Relaxed structures: Cc Cu2GeS3(010) on F-43m TiNiSn(110)

2 cells of Cu2GeS3(010) on 3 of TiNiSn(110), with [101] along [1-1-2]; the film is strained by −2.2% and −3.0% in the plane and +2.1% along its normal. The learned potential PET-MAD placed the film on the substrate, for up to three pairs of terminations. DFT then relaxed up to 6 Å on each side of the interface, with the rest of the substrate held and the rest of the film rigid, and the same atoms of each slab alone.

The interface (32 Cu, 16 Ge, 33 Ni, 48 S, 33 Sn and 33 Ti atoms), relaxed in r2SCAN+rVV10:
195
Lattice="4.1671 5.8931 0 -8.3341 5.8931 0 0 0 57.6" pbc="T T F"
Sn 0.001 2.871 6.684
Sn -4.166 8.764 6.684
Sn 0.001 8.764 6.684
Ni -2.083 4.353 6.959
Ni 2.085 4.353 6.959
Ti -4.166 5.792 6.971
Ti 0.001 5.792 6.971
Ni -2.083 10.246 6.959
Ti -4.166 11.685 6.971
Ni 0 1.463 8.907
Ti -2.081 2.945 8.875
Sn -6.25 5.905 8.946
Sn -2.083 5.905 8.946
Sn 2.084 5.905 8.946
Ni -4.167 7.356 8.907
Ni 0 7.356 8.907
Ti -6.248 8.838 8.875
Ti -2.081 8.838 8.875
Ti 0.001 0.003 11.004
Sn -4.167 2.948 10.983
Sn 0 2.948 10.983
Ni -2.083 4.418 11.002
Ni 2.084 4.418 11.002
Ti -4.166 5.896 11.004
Ti 0.001 5.896 11.004
Sn -4.167 8.841 10.983
Ni -2.083 10.311 11.002
Ni 0 1.473 13.067
Ti -2.083 2.947 13.067
Ti 2.084 2.947 13.067
Sn -6.251 5.893 13.067
Sn -2.083 5.893 13.067
Sn 2.083 5.893 13.067
Ni -4.167 7.366 13.067
Ni 0 7.366 13.067
Ti -2.083 8.84 13.067
Ti 0 0 15.151
Sn -4.167 2.947 15.151
Sn 0 2.947 15.151
Ni -6.251 4.42 15.151
Ni -2.084 4.42 15.151
Ni 2.083 4.42 15.151
Ti -4.167 5.893 15.151
Ti 0 5.893 15.151
Sn -4.167 8.84 15.151
Ni 0 1.473 17.234
Ti -2.083 2.947 17.234
Ti 2.084 2.947 17.234
Sn -6.251 5.893 17.234
Sn -2.083 5.893 17.234
Sn 2.083 5.893 17.234
Ni -4.167 7.366 17.234
Ni 0 7.366 17.234
Ti -2.083 8.84 17.234
Ti 0 0 19.318
Sn -4.167 2.947 19.318
Sn 0 2.947 19.318
Ni -6.251 4.42 19.318
Ni -2.084 4.42 19.318
Ni 2.083 4.42 19.318
Ti -4.167 5.893 19.318
Ti 0 5.893 19.318
Sn -4.167 8.84 19.318
Ni 0 1.473 21.401
Ti -2.083 2.947 21.401
Ti 2.084 2.947 21.401
Sn -6.251 5.893 21.401
Sn -2.083 5.893 21.401
Sn 2.083 5.893 21.401
Ni -4.167 7.366 21.401
Ni 0 7.366 21.401
Ti -2.083 8.84 21.401
Sn 0.009 2.941 23.461
Ni -6.241 4.426 23.513
Ni -2.075 4.401 23.456
Ni 2.09 4.415 23.465
Ti -8.309 5.888 23.497
Ti -4.183 5.885 23.487
Ti 0.012 5.886 23.464
Sn -4.154 8.839 23.48
Sn -0.001 8.831 23.495
Ti -2.033 2.91 25.533
Ti 2.057 2.932 25.514
Sn -2.056 5.87 25.501
Sn 2.082 5.922 25.524
Ni 0.04 1.456 25.551
Ni -4.138 7.357 25.553
Ni -0.007 7.358 25.594
Ti -2.081 8.811 25.595
Sn -6.212 5.868 25.667
Sn -4.151 3.046 27.541
Ni -2.017 4.32 27.526
Ni 2.056 4.506 27.529
Sn -4.232 8.957 27.471
Sn 0.101 2.979 27.612
Ti -0.036 0.051 27.731
Ti -0.091 5.903 27.747
Ti -3.917 5.953 27.722
Ni -2.093 10.276 27.738
S -2.04 5.753 29.203
Ge 2.129 5.68 29.45
Cu -1.337 2.112 29.474
S 0.587 7.516 29.621
S -5.289 7.676 29.612
Ge -5.121 5.358 29.801
S -3.207 11.03 29.886
Cu -3.426 8.803 30.055
S -0.131 2.139 31.496
S 2.031 4.907 31.537
Cu -6.232 8.562 31.499
Cu -2.217 5.635 31.558
Cu 0.005 8.397 31.591
S -4.253 4.742 31.728
S -2.199 7.884 31.697
Cu 4.075 5.804 31.9
Ge -1.114 2.638 33.42
Cu 1.071 5.636 33.444
S -1.084 4.94 33.474
Cu -5.202 5.659 33.516
S -5.376 7.889 33.489
S 0.969 7.865 33.543
Ge -3.278 8.498 33.498
S -3.147 10.809 33.588
S -0.046 1.974 35.397
S -4.272 4.962 35.427
S 1.979 4.962 35.427
S -2.129 7.867 35.397
Cu -6.241 8.607 35.439
Cu 0.01 8.607 35.439
Ge -2.18 5.57 35.467
Ge -4.264 11.463 35.467
Cu -1.064 2.709 37.283
S -1.111 4.95 37.282
Cu -5.226 5.654 37.349
Cu 1.025 5.654 37.349
Cu -3.147 8.602 37.283
S -3.194 10.843 37.282
S -5.282 7.896 37.352
S 0.969 7.896 37.352
S -0.107 2.015 39.205
S -4.211 4.921 39.237
S 2.039 4.921 39.237
Cu -2.076 5.661 39.192
S -2.191 7.908 39.205
Ge -6.351 8.518 39.167
Ge -0.1 8.518 39.167
Cu -4.159 11.554 39.192
Cu -1.032 2.714 41.139
S -1.146 4.962 41.127
S -5.255 7.867 41.097
S 0.996 7.867 41.097
Cu -3.116 8.607 41.139
S -3.23 10.855 41.127
Ge -5.306 5.57 41.167
Ge 0.945 5.57 41.167
S -4.236 4.95 42.982
S 2.015 4.95 42.982
Cu -2.101 5.654 43.048
Cu -6.273 8.602 42.983
Cu -0.022 8.602 42.983
Cu -4.184 11.548 43.048
S -0.073 2.003 43.052
S -2.156 7.896 43.052
Ge -1.142 2.624 44.867
S -1.086 4.921 44.937
Cu -5.201 5.661 44.892
Cu 1.05 5.661 44.892
S -5.316 7.908 44.905
S 0.935 7.908 44.905
Ge -3.225 8.518 44.867
S -3.169 10.814 44.937
S -0.057 1.976 46.806
S -4.282 4.989 46.846
S 1.969 4.989 46.846
S -2.141 7.869 46.806
Cu -6.242 8.622 46.82
Cu 0.008 8.622 46.82
Ge -2.172 5.567 46.859
Ge -4.256 11.46 46.859
S -1.095 4.944 48.66
S -3.179 10.837 48.66
Cu -1.056 2.657 48.773
S -5.321 7.876 48.758
S 0.929 7.876 48.758
Cu -3.139 8.55 48.773
Cu -5.136 5.563 48.896
Cu 1.114 5.563 48.896
Cu -2.5 5.954 50.025
Cu 3.75 5.954 50.025
Ge 1.669 3.031 50.122
Ge -0.415 8.924 50.122
S -0.143 2.104 50.813
S -2.226 7.997 50.813
S -4.266 4.993 50.939
S 1.984 4.993 50.939

The strained slab of Cc Cu2GeS3(010) alone (32 Cu, 16 Ge and 48 S atoms), relaxed in r2SCAN+rVV10:
96
Lattice="4.1671 5.8931 0 -8.3341 5.8931 0 0 0 34.56" pbc="T T F"
S -5.252 7.907 6.512
S 1.005 7.913 6.508
S -1.139 5.008 6.623
S -3.225 10.892 6.621
Cu -1.401 2.977 7.4
Ge -5.593 5.945 7.356
Ge 0.661 5.954 7.358
Cu -3.49 8.862 7.401
Cu 0.11 8.447 8.528
Cu -6.14 8.455 8.533
Cu -2.049 5.572 8.648
Cu -4.128 11.47 8.645
S -4.221 4.869 8.689
S 2.033 4.875 8.688
S -0.006 1.961 8.788
S -2.091 7.851 8.789
Ge -1.091 2.575 10.593
S -1.047 4.881 10.634
Cu -5.152 5.628 10.616
Cu 1.098 5.628 10.616
S -5.284 7.886 10.6
S 0.966 7.886 10.6
Ge -3.174 8.469 10.594
S -3.131 10.775 10.634
S 0.003 1.933 12.514
S -4.223 4.921 12.543
S 2.028 4.921 12.543
S -2.08 7.826 12.514
Ge -2.131 5.529 12.584
Cu -6.192 8.566 12.555
Cu 0.059 8.566 12.555
Ge -4.215 11.422 12.584
Cu -1.015 2.668 14.4
S -1.062 4.909 14.399
Cu -3.098 8.561 14.4
S -3.145 10.802 14.399
Cu -5.177 5.613 14.465
Cu 1.074 5.613 14.465
S -5.233 7.855 14.468
S 1.018 7.855 14.468
S -0.058 1.974 16.322
Cu -2.027 5.62 16.308
S -2.142 7.867 16.322
Ge -6.302 8.477 16.283
Ge -0.051 8.477 16.283
Cu -4.11 11.513 16.308
S -4.162 4.88 16.353
S 2.088 4.88 16.353
S -1.097 4.921 18.243
S -5.206 7.826 18.213
S 1.045 7.826 18.213
S -3.181 10.814 18.243
Cu -0.983 2.673 18.255
Ge -5.257 5.529 18.283
Ge 0.994 5.529 18.283
Cu -3.067 8.566 18.255
S -4.187 4.909 20.098
S 2.064 4.909 20.098
Cu -6.224 8.561 20.099
Cu 0.027 8.561 20.099
S -0.024 1.962 20.168
Cu -2.052 5.614 20.164
S -2.107 7.855 20.168
Cu -4.135 11.507 20.164
Ge -1.093 2.583 21.983
Cu -5.152 5.62 22.008
Cu 1.099 5.62 22.008
S -5.267 7.867 22.021
S 0.984 7.867 22.021
Ge -3.176 8.477 21.983
S -1.037 4.88 22.053
S -3.121 10.773 22.053
S -0.008 1.935 23.922
S -2.092 7.828 23.922
Cu -6.193 8.581 23.936
Cu 0.057 8.581 23.936
S -4.233 4.948 23.962
S 2.018 4.948 23.962
Ge -2.123 5.526 23.975
Ge -4.207 11.419 23.975
S -1.046 4.902 25.776
S -3.13 10.796 25.776
Cu -1.007 2.616 25.889
S -5.272 7.835 25.874
S 0.978 7.835 25.874
Cu -3.09 8.509 25.889
Cu -5.087 5.522 26.012
Cu 1.163 5.522 26.012
Cu -2.451 5.913 27.141
Cu 3.8 5.913 27.141
Ge 1.718 2.99 27.238
Ge -0.366 8.883 27.238
S -0.094 2.063 27.93
S -2.177 7.956 27.93
S -4.217 4.952 28.056
S 2.033 4.952 28.056
